Relaxed surfaces of Hg3I2As4O12 (P-1)

Miller indices refer to the conventional cell with roughly a = 4.8 Å, b = 4.9 Å, c = 16.9 Å, alpha = 86.3°, beta = 91.0°, gamma = 119.7°. A slab's termination, or an adsorbate's site, needn't be the most stable one. Unless it was free, the lattice is the bulk crystal's, which may come from another functional.

A (001) slab (4 As, 3 Hg, 2 I and 12 O atoms), relaxed in r2SCAN+rVV10:
21
Lattice="4.8274 0 0 -2.4124 4.2223 0 0 0 28.1161" pbc="T T F"
I 1.254 1.023 7.098
Hg -0.538 1.023 8.968
O 2.807 1.024 10.516
O 0.71 2.635 10.53
O -1.704 3.636 10.531
As 2.203 2.446 11.553
As -0.21 3.824 11.553
O 1.627 1.024 12.547
O -1.123 2.621 12.592
O 1.291 3.649 12.592
Hg -0.252 1.026 14.058
O 0.621 2.624 15.524
O -1.793 3.653 15.524
O 2.697 1.027 15.569
As 2.122 2.45 16.563
As -0.291 3.827 16.563
O 1.517 1.028 17.6
O -1.212 2.638 17.585
O 1.202 3.639 17.586
Hg 0.035 1.028 19.148
I 3.07 1.029 21.018
